Relaxed surfaces of Nb4SiCoMn6 (P-3m1)

Miller indices refer to the conventional cell with roughly a = 4.8 Å, c = 7.8 Å. A slab's termination, or an adsorbate's site, needn't be the most stable one. Unless it was free, the lattice is the bulk crystal's, which may come from another functional.

A (0001) slab (4 Co, 24 Mn, 16 Nb and 4 Si atoms), relaxed in PBEsol:
48
Lattice="4.7331 0 0 0 8.1979 0 0 0 30.4964" pbc="T T F"
Si 0 8.185 7.415
Nb 0 2.64 8.113
Nb 2.367 6.932 8.058
Mn 1.228 0.718 9.348
Mn 3.505 0.718 9.348
Mn 2.367 2.756 9.349
Mn 1.181 4.782 9.323
Mn 3.552 4.782 9.323
Mn 0 6.732 9.317
Nb 2.367 6.838 10.834
Nb 0 2.739 10.86
Co 2.367 4.114 11.325
Co 0 8.188 11.307
Nb 2.367 1.369 11.807
Nb 0 5.476 11.795
Mn 0 1.412 13.271
Mn 1.139 3.393 13.276
Mn 3.594 3.393 13.276
Mn 2.367 5.516 13.278
Mn 1.231 7.49 13.273
Mn 3.502 7.49 13.273
Nb 2.367 1.365 14.697
Nb 0 5.467 14.692
Si 0 8.197 15.246
Si 2.367 4.1 15.25
Nb 0 2.734 15.799
Nb 2.367 6.83 15.805
Mn 1.228 0.706 17.22
Mn 3.505 0.706 17.22
Mn 2.367 2.687 17.225
Mn 1.136 4.807 17.223
Mn 3.597 4.807 17.223
Mn 0 6.781 17.219
Nb 0 2.73 18.69
Nb 2.367 6.821 18.702
Co 2.367 4.108 19.189
Co 0 8.183 19.171
Nb 2.367 1.36 19.636
Nb 0 5.459 19.662
Mn 0 1.343 21.147
Mn 1.138 3.381 21.148
Mn 3.595 3.381 21.148
Mn 2.367 5.565 21.179
Mn 1.186 7.515 21.173
Mn 3.547 7.515 21.173
Nb 2.367 1.459 22.383
Nb 0 5.365 22.438
Si 2.367 4.112 23.082

A (0001) slab (2 Co, 12 Mn, 8 Nb and 2 Si atoms), relaxed in PBEsol with the first 10 atoms held:
24
Lattice="4.7331 0 0 -2.3665 4.099 0 0 0 29.9394" pbc="T T F"
Nb 2.367 1.366 11.79
Mn 0 1.414 13.274
Mn -1.142 3.392 13.274
Mn 1.142 3.392 13.274
Nb 2.367 1.366 14.691
Si 0 0 15.248
Nb 0 2.733 15.805
Mn 1.225 0.707 17.222
Mn 3.509 0.707 17.222
Mn 2.367 2.685 17.222
Si 0 0 7.428
Nb 0 2.733 8.036
Mn 1.231 0.711 9.351
Mn 3.502 0.711 9.351
Mn 2.367 2.677 9.351
Nb 0 2.733 10.852
Co 0 0 11.319
Nb 0 2.733 18.695
Co 0 0 19.183
Nb 2.367 1.366 19.651
Mn 0 1.384 21.176
Mn -1.168 3.407 21.176
Mn 1.168 3.407 21.176
Nb 2.367 1.366 22.356

A (10-10) slab (3 Co, 18 Mn, 12 Nb and 3 Si atoms), relaxed in PBEsol:
36
Lattice="4.7331 0 0 0 7.8582 0 0 0 25.8059" pbc="T T F"
Mn 2.367 5.898 7.464
Nb 0 4.457 7.589
Nb 0 7.3 7.552
Mn 1.029 1.975 8.216
Mn 3.704 1.975 8.216
Si 2.367 0.033 8.735
Co 2.367 3.92 8.682
Mn 1.188 5.889 9.499
Mn 3.545 5.889 9.499
Nb 0 0.523 10.197
Mn 2.367 1.97 10.21
Nb 0 3.462 10.209
Nb 2.367 4.402 11.515
Mn 0 5.889 11.503
Nb 2.367 7.313 11.514
Mn 1.234 1.966 12.213
Mn 3.5 1.966 12.213
Si 0 0 12.903
Co 0 3.929 12.903
Mn 1.234 5.892 13.593
Mn 3.5 5.892 13.593
Nb 2.367 0.545 14.292
Mn 0 1.969 14.303
Nb 2.367 3.456 14.29
Nb 0 4.397 15.597
Mn 2.367 5.888 15.596
Nb 0 7.335 15.609
Mn 1.188 1.969 16.307
Mn 3.545 1.969 16.307
Co 2.367 3.938 17.124
Si 2.367 7.825 17.071
Mn 1.029 5.883 17.59
Mn 3.704 5.883 17.59
Nb 0 3.401 18.217
Nb 0 0.558 18.254
Mn 2.367 1.96 18.342

A (01-12) slab (4 Co, 24 Mn, 16 Nb and 4 Si atoms), relaxed in PBEsol:
48
Lattice="4.7331 0 0 0 11.3559 0 0 0 25.8602" pbc="T T F"
Nb 0 5.172 7.719
Mn 1.254 7.577 7.891
Mn 3.479 7.577 7.891
Nb 2.367 9.994 8.235
Mn 0 2.436 8.439
Si 0 0.017 8.562
Co 2.367 5.737 8.766
Mn 0 8.979 9.042
Nb 2.367 1.367 9.203
Mn 1.215 3.82 9.552
Mn 3.518 3.82 9.552
Nb 0 6.349 10.093
Nb 2.367 8.005 10.293
Mn 1.203 10.508 10.566
Mn 3.53 10.508 10.566
Nb 0 1.61 10.896
Mn 2.367 5.357 11.115
Si 2.367 2.953 11.489
Co 0 8.647 11.521
Mn 2.367 0.547 11.918
Nb 0 4.307 12.06
Mn 1.231 6.793 12.485
Mn 3.502 6.793 12.485
Nb 2.367 9.309 12.863
Nb 0 10.924 12.997
Mn 1.136 2.084 13.375
Mn 3.597 2.084 13.375
Nb 2.367 4.571 13.8
Mn 0 8.33 13.942
Co 2.367 0.231 14.339
Si 0 5.924 14.371
Mn 0 3.52 14.746
Nb 2.367 7.268 14.964
Mn 1.164 9.726 15.294
Mn 3.569 9.726 15.294
Nb 0 0.872 15.567
Nb 2.367 2.528 15.767
Mn 1.151 5.057 16.309
Mn 3.582 5.057 16.309
Nb 0 7.511 16.658
Mn 2.367 11.254 16.819
Co 0 3.14 17.094
Si 2.367 8.861 17.299
Mn 2.367 6.441 17.421
Nb 0 10.239 17.625
Mn 1.113 1.3 17.969
Mn 3.62 1.3 17.969
Nb 2.367 3.705 18.141

A (01-11) slab (3 Co, 18 Mn, 12 Nb and 3 Si atoms), relaxed in PBEsol with the first 12 atoms held:
36
Lattice="4.7331 0 0 -2.3665 8.863 0 0 0 25.0968" pbc="T T F"
Nb 0 0.77 11.024
Nb 0 5.594 11.59
Mn 0 8.355 11.637
Si 2.367 1.896 11.978
Mn 2.367 4.3 12.319
Nb 2.367 7.061 12.366
Nb 0 3.021 12.932
Mn 1.142 0.472 13.518
Mn 3.591 0.472 13.518
Co 0 7.275 13.795
Mn -1.225 5.215 14.073
Mn 1.225 5.215 14.073
Nb 0 7.655 7.651
Nb 2.367 3.796 8.096
Mn 2.367 6.45 8.055
Si 0 0.052 8.277
Mn 0 2.436 8.695
Nb 0 5.17 8.782
Nb 2.367 1.142 9.298
Mn -1.177 7.447 9.888
Mn 1.177 7.447 9.888
Co 2.367 5.373 10.163
Mn 1.133 3.301 10.429
Mn 3.6 3.301 10.429
Nb 2.367 2.683 14.632
Nb 2.367 7.478 15.185
Mn 0 1.433 15.252
Si 0 3.804 15.662
Mn 0 6.17 15.985
Nb 2.367 0.113 16.076
Nb 2.367 4.869 16.547
Mn 1.325 2.309 17.045
Mn 3.408 2.309 17.045
Co 0 0.333 17.248
Mn -1.223 7.112 17.506
Mn 1.223 7.112 17.506

A (11-22) slab (6 Co, 36 Mn, 24 Nb and 6 Si atoms), relaxed in PBEsol:
72
Lattice="8.1979 0 0 0 9.1735 0 0 0 26.9336" pbc="T T F"
Mn 2.693 0.292 7.789
Nb 5.502 6.293 8.24
Nb 6.743 1.695 8.278
Si 0.018 6.718 8.372
Mn 0.736 9.055 8.375
Co 4.08 2.087 8.51
Mn 3.462 4.394 8.496
Mn 7.607 4.389 8.533
Mn 4.803 8.945 8.477
Nb 1.335 2.494 8.695
Nb 2.732 7.112 8.722
Mn 5.508 3.829 9.266
Mn 6.776 8.426 9.302
Nb 1.38 5.027 10.123
Nb 2.702 0.474 10.223
Co 8.192 0.94 10.417
Mn 3.38 3.191 10.444
Mn 7.498 3.239 10.362
Si 4.135 5.507 10.44
Mn 4.806 7.83 10.4
Mn 0.664 7.776 10.465
Nb 5.443 1.34 10.713
Nb 6.832 5.983 10.699
Mn 1.407 2.587 11.438
Mn 2.693 7.202 11.415
Nb 5.471 3.812 12.151
Nb 6.833 8.474 12.184
Mn 3.393 2.016 12.431
Si 0.004 4.286 12.438
Mn 0.721 6.61 12.415
Mn 7.497 1.965 12.495
Mn 4.816 6.569 12.499
Co 4.101 8.868 12.476
Nb 1.358 0.102 12.719
Nb 2.729 4.757 12.73
Mn 6.783 5.98 13.45
Mn 5.514 1.378 13.484
Nb 1.37 2.601 14.203
Nb 2.741 7.256 14.214
Mn 7.481 0.789 14.435
Mn 4.8 5.392 14.439
Mn 3.378 0.748 14.518
Si 4.095 3.072 14.496
Mn 0.706 5.342 14.502
Co 8.196 7.663 14.457
Nb 5.464 8.057 14.75
Nb 6.826 3.546 14.783
Mn 1.406 0.156 15.519
Mn 2.692 4.771 15.496
Nb 5.465 1.375 16.235
Nb 6.854 6.018 16.221
Si 8.162 1.851 16.493
Mn 0.719 4.167 16.489
Co 4.105 6.418 16.516
Mn 7.491 8.701 16.534
Mn 3.435 8.756 16.469
Mn 4.799 4.119 16.572
Nb 1.397 6.884 16.71
Nb 2.719 2.331 16.811
Mn 5.521 8.105 17.632
Mn 6.789 3.529 17.668
Nb 1.367 0.246 18.211
Nb 2.764 4.864 18.239
Mn 0.637 2.964 18.438
Mn 4.689 2.969 18.401
Co 0.019 5.271 18.423
Mn 7.494 7.587 18.457
Si 4.08 0.64 18.561
Mn 3.363 7.476 18.559
Nb 6.795 1.065 18.693
Nb 5.554 5.663 18.656
Mn 1.406 7.066 19.145

A (11-20) slab (5 Co, 30 Mn, 20 Nb and 5 Si atoms), relaxed in PBEsol with the first 24 atoms held:
60
Lattice="7.8582 0 0 0 8.1979 0 0 0 25.4707" pbc="T T F"
Mn 5.884 0.707 10.899
Mn 1.974 7.491 10.899
Mn 1.974 3.392 10.981
Mn 5.884 4.806 10.981
Si 0 0 12.123
Co 3.929 0 12.123
Mn 1.974 1.414 12.123
Nb 4.4 2.733 12.123
Nb 7.301 2.733 12.123
Nb 0.557 5.465 12.123
Nb 3.458 5.465 12.123
Mn 5.884 6.784 12.123
Mn 5.884 0.707 13.348
Mn 1.974 3.392 13.265
Mn 5.884 4.806 13.265
Mn 1.974 7.491 13.348
Nb 0.557 1.366 14.49
Nb 3.458 1.366 14.49
Mn 5.884 2.685 14.49
Si 0 4.099 14.49
Co 3.929 4.099 14.49
Mn 1.974 5.513 14.49
Nb 4.4 6.832 14.49
Nb 7.301 6.832 14.49
Si 0 0 7.392
Nb 4.434 2.748 7.54
Nb 7.333 2.715 7.513
Nb 3.424 5.45 7.54
Nb 0.525 5.483 7.513
Co 3.929 0 7.597
Mn 1.991 1.39 7.588
Mn 5.867 6.808 7.588
Mn 1.961 3.365 8.392
Mn 5.898 4.833 8.392
Mn 5.912 0.776 8.509
Mn 1.947 7.422 8.509
Nb 0.548 1.359 9.783
Nb 3.436 1.369 9.806
Mn 5.9 2.695 9.78
Si 0 4.099 9.753
Co 3.929 4.099 9.758
Mn 1.958 5.502 9.78
Nb 4.422 6.829 9.806
Nb 7.31 6.839 9.783
Mn 5.906 0.694 15.631
Mn 1.952 7.504 15.631
Mn 1.968 3.452 15.707
Mn 5.89 4.746 15.707
Co 3.929 0 16.786
Nb 4.4 2.69 16.837
Nb 3.458 5.508 16.837
Mn 1.969 1.425 16.924
Nb 7.365 2.698 16.876
Nb 0.494 5.5 16.876
Mn 5.889 6.773 16.924
Si 0 0 16.952
Mn 5.836 0.948 17.795
Mn 1.927 3.418 17.788
Mn 5.932 4.779 17.788
Mn 2.022 7.25 17.795

A (20-21) slab (6 Co, 36 Mn, 24 Nb and 6 Si atoms), relaxed in PBEsol with the first 26 atoms held:
72
Lattice="4.7331 0 0 2.3665 16.2421 0 0 0 26.2077" pbc="T T F"
Co 2.367 2.767 10.885
Nb 2.367 15.402 11.356
Mn 3.591 8.658 11.691
Mn 5.875 8.658 11.691
Nb 4.733 11.172 11.665
Mn 2.367 0.519 11.76
Si 2.367 6.569 11.877
Mn 2.367 12.62 11.993
Nb 4.733 1.967 12.088
Mn 1.142 4.481 12.063
Mn 3.591 4.481 12.063
Nb 4.733 13.979 12.397
Co 2.367 10.371 12.868
Nb 4.733 6.764 13.339
Nb 2.367 2.534 13.648
Mn 1.225 0.02 13.674
Mn 3.509 0.02 13.674
Mn 2.367 8.123 13.743
Si 2.367 14.173 13.86
Mn 4.733 3.982 13.977
Mn 3.591 12.085 14.046
Mn 5.875 12.085 14.046
Nb 4.733 9.571 14.072
Nb 2.367 5.341 14.38
Co 4.733 1.733 14.851
Nb 4.733 14.367 15.323
Nb 4.733 16.236 7.479
Mn 4.733 1.426 7.865
Si 4.733 7.581 7.873
Mn 3.409 9.676 7.882
Mn 6.057 9.676 7.882
Nb 2.367 12.263 7.861
Mn 4.733 13.795 8.037
Nb 2.367 2.867 8.23
Mn 1.199 5.459 8.184
Mn 3.534 5.459 8.184
Nb 2.367 15.009 8.503
Co 4.733 11.424 8.812
Nb 2.367 7.696 9.229
Mn 1.149 1.038 9.684
Mn 3.584 1.038 9.684
Nb 4.733 3.588 9.679
Mn 4.733 9.137 9.777
Si 4.733 15.212 9.936
Mn 2.367 5.004 10.017
Nb 2.367 10.559 10.138
Mn 3.546 13.114 10.084
Mn 5.92 13.114 10.084
Nb 4.733 6.409 10.432
Nb 2.367 10.181 15.594
Mn 1.188 7.627 15.65
Mn 3.545 7.627 15.65
Mn 2.367 15.769 15.725
Si 4.733 5.532 15.814
Nb 2.367 0.942 16.023
Mn 1.206 3.458 16.043
Mn 3.527 3.458 16.043
Mn 4.733 11.601 15.963
Nb 2.367 13.03 16.504
Co 4.733 9.316 16.912
Nb 2.367 5.742 17.25
Nb 4.733 1.554 17.614
Mn 3.474 15.229 17.627
Mn 5.993 15.229 17.627
Mn 4.733 6.963 17.687
Mn 2.367 3.095 17.917
Nb 2.367 8.489 17.871
Mn 3.419 11.063 17.851
Mn 6.047 11.063 17.851
Si 4.733 13.181 17.858
Nb 4.733 4.398 18.237
Co 2.367 0.852 18.414

A (01-13) slab (5 Co, 30 Mn, 20 Nb and 5 Si atoms), relaxed in PBEsol with the first 19 atoms held:
60
Lattice="4.7331 0 0 -2.3665 14.5933 0 0 0 25.6144" pbc="T T F"
Mn 1.142 3.921 10.864
Mn 3.591 3.921 10.864
Nb 2.367 1.451 10.967
Mn 2.367 12.339 11.603
Co 0 9.024 11.804
Mn 2.367 5.708 12.006
Nb 0 2.003 12.642
Mn -1.142 14.126 12.745
Mn 1.142 14.126 12.745
Si 2.367 3.454 12.908
Nb 2.367 9.921 12.937
Nb 0 11.58 12.879
Mn 1.225 7.375 13.071
Mn 3.509 7.375 13.071
Nb 0 4.905 13.174
Mn 2.367 1.199 13.81
Co 2.367 12.478 14.012
Mn 0 9.162 14.213
Nb 2.367 5.457 14.849
Co 0 2.396 7.622
Mn 0 13.537 7.829
Nb 2.367 9.768 8.335
Si 0 11.192 8.388
Nb 2.367 2.891 8.507
Mn 1.231 7.293 8.518
Mn 3.502 7.293 8.518
Nb 0 4.726 8.589
Mn 1.157 0.491 8.666
Mn 3.576 0.491 8.666
Nb 2.367 12.63 8.781
Mn 0 8.949 9.31
Co 2.367 5.488 9.526
Mn 0 2.291 9.854
Nb 0 13.174 10.389
Mn -1.201 10.701 10.531
Mn 1.201 10.701 10.531
Si 0 0.005 10.724
Nb 2.367 8.152 10.702
Nb 0 6.465 10.754
Mn 1.154 2.992 14.938
Mn 3.579 2.992 14.938
Nb 0 0.431 15.039
Si 0 6.902 15.081
Nb 0 13.35 15.114
Mn -1.165 10.796 15.281
Mn 1.165 10.796 15.281
Nb 2.367 8.32 15.431
Mn 0 4.626 16.125
Co 2.367 1.424 16.305
Mn 2.367 12.557 16.499
Nb 0 8.867 17.043
Mn 1.157 6.379 17.106
Mn 3.576 6.379 17.106
Nb 0 2.139 17.166
Nb 2.367 3.977 17.205
Mn -1.137 14.204 17.305
Mn 1.137 14.204 17.305
Si 2.367 10.312 17.42
Nb 0 11.739 17.482
Mn 2.367 7.962 17.955

A (01-13) slab (10 Co, 60 Mn, 40 Nb and 10 Si atoms), relaxed in PBEsol:
120
Lattice="4.7331 0 0 0 29.1866 0 0 0 25.816" pbc="T T F"
Co 0 2.398 7.636
Mn 2.367 28.136 7.829
Mn 0 13.55 7.87
Nb 2.367 9.761 8.329
Nb 0 24.351 8.325
Si 0 11.189 8.386
Si 2.367 25.78 8.377
Nb 2.367 2.867 8.514
Mn 1.233 7.289 8.498
Mn 3.501 7.289 8.498
Mn 1.133 21.891 8.499
Mn 3.6 21.891 8.499
Nb 0 4.707 8.6
Nb 0 17.485 8.645
Mn 1.158 0.491 8.679
Mn 3.575 0.491 8.679
Mn 1.206 15.119 8.743
Mn 3.527 15.119 8.743
Nb 2.367 19.363 8.662
Nb 2.367 12.633 8.777
Nb 0 27.223 8.777
Mn 0 8.938 9.297
Mn 2.367 23.528 9.302
Co 2.367 5.491 9.509
Co 0 20.08 9.495
Mn 2.367 16.852 9.728
Mn 0 2.287 9.877
Nb 0 13.166 10.382
Nb 2.367 27.763 10.376
Mn 1.202 10.683 10.522
Mn 3.531 10.683 10.522
Mn 1.165 25.287 10.518
Mn 3.568 25.287 10.518
Nb 0 6.453 10.738
Nb 2.367 8.143 10.698
Nb 0 22.754 10.706
Si 0 29.18 10.732
Si 2.367 14.572 10.76
Nb 2.367 21.068 10.782
Mn 1.178 3.908 10.865
Mn 3.555 3.908 10.865
Mn 1.21 18.5 10.868
Mn 3.523 18.5 10.868
Nb 2.367 1.432 11.002
Nb 0 16.003 11.051
Mn 2.367 12.301 11.6
Mn 0 26.902 11.592
Co 0 8.994 11.779
Co 2.367 23.624 11.789
Mn 2.367 5.711 11.968
Mn 0 20.284 11.957
Nb 2.367 16.613 12.633
Nb 0 2.002 12.659
Mn 1.229 28.717 12.743
Mn 3.504 28.717 12.743
Nb 0 11.557 12.829
Mn 1.133 14.114 12.757
Mn 3.6 14.114 12.757
Nb 2.367 26.175 12.837
Si 2.367 3.454 12.908
Si 0 18.047 12.908
Nb 2.367 9.92 12.979
Nb 0 24.538 12.987
Mn 1.229 7.377 13.073
Mn 3.504 7.377 13.073
Mn 1.133 21.981 13.059
Mn 3.6 21.981 13.059
Nb 0 4.905 13.157
Nb 2.367 19.482 13.183
Mn 2.367 1.196 13.848
Mn 0 15.81 13.859
Co 2.367 12.47 14.027
Co 0 27.1 14.037
Mn 0 9.193 14.224
Mn 2.367 23.793 14.216
Nb 2.367 5.476 14.814
Nb 0 20.092 14.765
Mn 1.21 17.595 14.948
Mn 3.523 17.595 14.948
Mn 1.178 3 14.951
Mn 3.555 3 14.951
Nb 2.367 15.027 15.034
Nb 0 0.455 15.078
Si 0 6.914 15.084
Nb 0 13.34 15.11
Si 2.367 21.523 15.056
Nb 2.367 27.951 15.118
Mn 1.165 10.807 15.298
Mn 3.568 10.807 15.298
Mn 1.202 25.411 15.294
Mn 3.531 25.411 15.294
Nb 2.367 8.331 15.44
Nb 0 22.929 15.434
Mn 0 4.621 15.939
Mn 2.367 19.242 16.088
Co 2.367 1.417 16.307
Co 0 16.014 16.321
Mn 2.367 12.566 16.514
Mn 0 27.157 16.52
Nb 0 8.872 17.039
Nb 2.367 23.461 17.039
Mn 1.158 6.417 17.137
Mn 3.575 6.417 17.137
Mn 1.206 20.976 17.074
Mn 3.527 20.976 17.074
Nb 0 2.201 17.216
Nb 2.367 16.731 17.154
Nb 0 18.61 17.171
Nb 2.367 4.041 17.302
Mn 1.133 14.204 17.317
Mn 3.6 14.204 17.317
Mn 1.233 28.805 17.318
Mn 3.501 28.805 17.318
Si 2.367 10.314 17.439
Si 0 24.906 17.43
Nb 0 11.743 17.491
Nb 2.367 26.333 17.487
Mn 0 22.545 17.946
Mn 2.367 7.959 17.987
Co 0 4.51 18.18

A (20-21) slab (12 Co, 72 Mn, 48 Nb and 12 Si atoms), relaxed in PBEsol:
144
Lattice="4.7331 0 0 0 32.4843 0 0 0 26.6788" pbc="T T F"
Co 0 3.644 7.808
Nb 2.367 0.094 7.994
Nb 0 16.219 7.975
Mn 0 1.403 8.311
Si 0 7.579 8.322
Mn 1.317 9.706 8.338
Mn 3.416 9.706 8.338
Nb 2.367 12.286 8.341
Si 2.367 23.831 8.319
Mn 1.048 25.929 8.346
Mn 3.685 25.929 8.346
Nb 0 28.504 8.334
Mn 2.367 17.672 8.364
Mn 0 13.814 8.526
Mn 2.367 30.02 8.541
Nb 2.367 2.943 8.609
Mn 1.256 5.521 8.566
Mn 3.478 5.521 8.566
Mn 1.174 21.706 8.633
Mn 3.559 21.706 8.633
Nb 0 19.099 8.702
Nb 2.367 15.009 9.007
Nb 0 31.242 8.987
Co 0 11.435 9.304
Co 2.367 27.686 9.274
Nb 2.367 7.725 9.665
Nb 0 23.937 9.67
Nb 2.367 19.832 10.124
Mn 1.158 1.035 10.185
Mn 3.575 1.035 10.185
Nb 0 3.568 10.196
Mn 0 9.155 10.223
Mn 1.216 17.267 10.175
Mn 3.518 17.267 10.175
Mn 2.367 25.382 10.236
Si 0 15.21 10.446
Si 2.367 31.448 10.423
Mn 2.367 4.969 10.462
Mn 0 21.237 10.46
Nb 2.367 10.575 10.606
Mn 1.185 13.118 10.578
Mn 3.548 13.118 10.578
Nb 0 26.801 10.599
Mn 1.176 29.354 10.575
Mn 3.557 29.354 10.575
Nb 0 6.412 10.86
Nb 2.367 22.655 10.873
Co 2.367 2.757 11.37
Co 0 19 11.365
Nb 2.367 15.392 11.872
Nb 0 31.623 11.862
Mn 1.152 8.663 12.129
Mn 3.581 8.663 12.129
Nb 0 11.172 12.146
Mn 1.208 24.9 12.133
Mn 3.525 24.9 12.133
Nb 2.367 27.417 12.129
Mn 2.367 0.519 12.255
Si 2.367 6.581 12.283
Mn 0 16.768 12.274
Si 0 22.816 12.299
Mn 1.138 4.496 12.522
Mn 3.595 4.496 12.522
Mn 2.367 12.632 12.482
Nb 2.367 18.228 12.529
Mn 1.229 20.721 12.515
Mn 3.504 20.721 12.515
Mn 0 28.869 12.492
Nb 0 1.95 12.573
Nb 0 13.966 12.902
Nb 2.367 30.208 12.899
Co 2.367 10.37 13.34
Co 0 26.615 13.339
Nb 0 6.777 13.779
Nb 2.367 23.019 13.776
Nb 2.367 2.55 14.106
Mn 1.229 0.004 14.157
Mn 3.504 0.004 14.157
Mn 2.367 8.116 14.187
Mn 1.138 16.264 14.164
Mn 3.595 16.264 14.164
Nb 0 18.757 14.15
Mn 0 24.352 14.197
Mn 0 3.981 14.424
Si 2.367 14.169 14.38
Mn 2.367 20.217 14.405
Si 0 30.404 14.396
Mn 1.159 12.085 14.546
Mn 3.574 12.085 14.546
Nb 2.367 25.813 14.533
Nb 0 9.568 14.55
Mn 1.215 28.322 14.55
Mn 3.518 28.322 14.55
Nb 2.367 5.362 14.817
Nb 0 21.592 14.807
Co 0 1.744 15.309
Co 2.367 17.984 15.314
Nb 0 14.329 15.806
Nb 2.367 30.573 15.819
Mn 1.19 7.631 16.104
Mn 3.543 7.631 16.104
Nb 2.367 10.184 16.08
Mn 1.182 23.866 16.101
Mn 3.551 23.866 16.101
Nb 0 26.41 16.073
Mn 2.367 15.748 16.219
Si 2.367 21.774 16.233
Mn 0 32.016 16.217
Si 0 5.537 16.256
Mn 0 11.603 16.442
Nb 2.367 0.932 16.482
Mn 1.208 3.465 16.494
Mn 3.525 3.465 16.494
Mn 1.151 19.717 16.504
Mn 3.582 19.717 16.504
Mn 2.367 27.83 16.456
Nb 0 17.153 16.555
Nb 2.367 13.048 17.009
Nb 0 29.26 17.014
Co 0 9.299 17.405
Co 2.367 25.55 17.375
Nb 2.367 5.743 17.691
Nb 0 21.976 17.672
Mn 1.192 15.279 18.045
Mn 3.541 15.279 18.045
Nb 2.367 17.886 17.977
Nb 0 1.558 18.069
Mn 0 6.965 18.138
Mn 1.111 31.464 18.113
Mn 3.622 31.464 18.113
Mn 2.367 23.171 18.153
Nb 2.367 8.481 18.345
Mn 1.318 11.055 18.333
Mn 3.415 11.055 18.333
Mn 0 19.313 18.314
Nb 0 24.699 18.338
Mn 1.05 27.279 18.341
Mn 3.683 27.279 18.341
Mn 2.367 3.098 18.368
Si 0 13.153 18.36
Si 2.367 29.406 18.357
Nb 0 4.406 18.685
Nb 2.367 20.766 18.704
Co 2.367 0.857 18.871
